Relaxed structures: Hf(0001) on Li2O(111) (antifluorite structure)

The metal film is strained to fit the substrate, and the learned potential PET-MAD placed it. DFT then relaxed the substrate's upper half and the film's two nearest planes, with the rest of the film rigid.

The substrate's slab alone (56 Li and 28 O atoms), relaxed in r2SCAN+rVV10:
84
Lattice="-1.6129 8.3807 0 -6.4515 -5.5872 0 0 0 30.9636" pbc="T T F"
Li -6.456 -3.728 5.5
Li -4.843 -0.935 5.5
Li -1.618 -0.935 5.5
Li -6.456 1.859 5.5
Li -3.231 1.859 5.5
Li -4.843 4.652 5.5
Li -1.618 4.652 5.5
O -6.455 -1.866 6.133
O -3.229 -1.866 6.133
O -4.842 0.928 6.133
O -1.616 0.928 6.133
O -6.455 3.721 6.133
O -3.229 3.721 6.133
O -1.616 6.515 6.133
Li -4.843 -2.796 6.797
Li -6.456 -0.002 6.797
Li -3.23 -0.002 6.797
Li -0.005 -0.002 6.797
Li -4.843 2.791 6.797
Li -1.617 2.791 6.797
Li -3.23 5.585 6.797
Li -6.452 -1.864 8.118
Li -3.226 -1.864 8.118
Li -4.839 0.929 8.118
Li -1.613 0.929 8.118
Li -6.452 3.723 8.118
Li -3.226 3.723 8.118
Li -1.613 6.516 8.118
O -4.837 -2.793 8.782
O -6.449 0 8.782
O -3.224 0 8.782
O -8.062 2.794 8.782
O -4.837 2.794 8.782
O -1.611 2.794 8.782
O -3.224 5.588 8.782
Li -6.452 -3.725 9.442
Li -4.839 -0.931 9.442
Li -1.613 -0.931 9.442
Li -6.452 1.862 9.442
Li -3.226 1.862 9.442
Li -4.839 4.656 9.442
Li -1.613 4.656 9.442
Li -4.839 -2.794 10.759
Li -6.452 0 10.759
Li -3.226 0 10.759
Li 0 0 10.759
Li -4.839 2.794 10.759
Li -1.613 2.794 10.759
Li -3.226 5.587 10.759
O -6.449 -3.725 11.419
O -4.836 -0.931 11.419
O -1.611 -0.931 11.419
O -6.449 1.863 11.419
O -3.224 1.863 11.419
O -4.836 4.656 11.419
O -1.611 4.656 11.419
Li -6.451 -1.86 12.083
Li -3.225 -1.86 12.083
Li -4.838 0.933 12.083
Li -1.612 0.934 12.083
Li -6.451 3.727 12.083
Li -3.225 3.727 12.083
Li -1.612 6.521 12.083
Li -6.454 -3.723 13.407
Li -4.841 -0.929 13.407
Li -1.615 -0.929 13.407
Li -6.454 1.865 13.407
Li -3.228 1.865 13.407
Li -4.841 4.658 13.407
Li -1.615 4.658 13.407
O -6.452 -1.858 14.068
O -3.226 -1.858 14.068
O -4.839 0.936 14.068
O -1.613 0.936 14.068
O -6.452 3.729 14.068
O -3.226 3.729 14.068
O -1.613 6.523 14.068
Li -4.839 -2.791 14.705
Li -6.452 0.003 14.705
Li -3.226 0.003 14.705
Li 0 0.003 14.705
Li -4.839 2.797 14.705
Li -1.613 2.797 14.705
Li -3.226 5.59 14.705

The strained film alone (28 Hf atoms), relaxed in r2SCAN+rVV10:
28
Lattice="-1.6129 8.3807 0 -6.4515 -5.5872 0 0 0 30.9636" pbc="T T F"
Hf -4.828 -2.315 17.029
Hf -1.833 -1.117 17.029
Hf -7.363 -0.319 17.029
Hf -4.367 0.878 17.029
Hf -1.372 2.075 17.029
Hf -6.902 2.873 17.029
Hf -3.907 4.071 17.029
Hf -6.67 -2.05 19.376
Hf -3.675 -0.852 19.376
Hf -0.68 0.345 19.376
Hf -6.21 1.143 19.376
Hf -3.214 2.34 19.376
Hf -5.749 4.336 19.376
Hf -2.753 5.533 19.376
Hf -4.825 -2.314 21.982
Hf -1.83 -1.117 21.982
Hf -7.36 -0.318 21.982
Hf -4.365 0.879 21.982
Hf -1.369 2.076 21.982
Hf -6.899 2.874 21.982
Hf -3.904 4.071 21.982
Hf -6.669 -2.048 24.496
Hf -3.673 -0.851 24.496
Hf -0.678 0.347 24.496
Hf -6.208 1.145 24.496
Hf -3.212 2.342 24.496
Hf -5.747 4.338 24.496
Hf -2.752 5.535 24.496
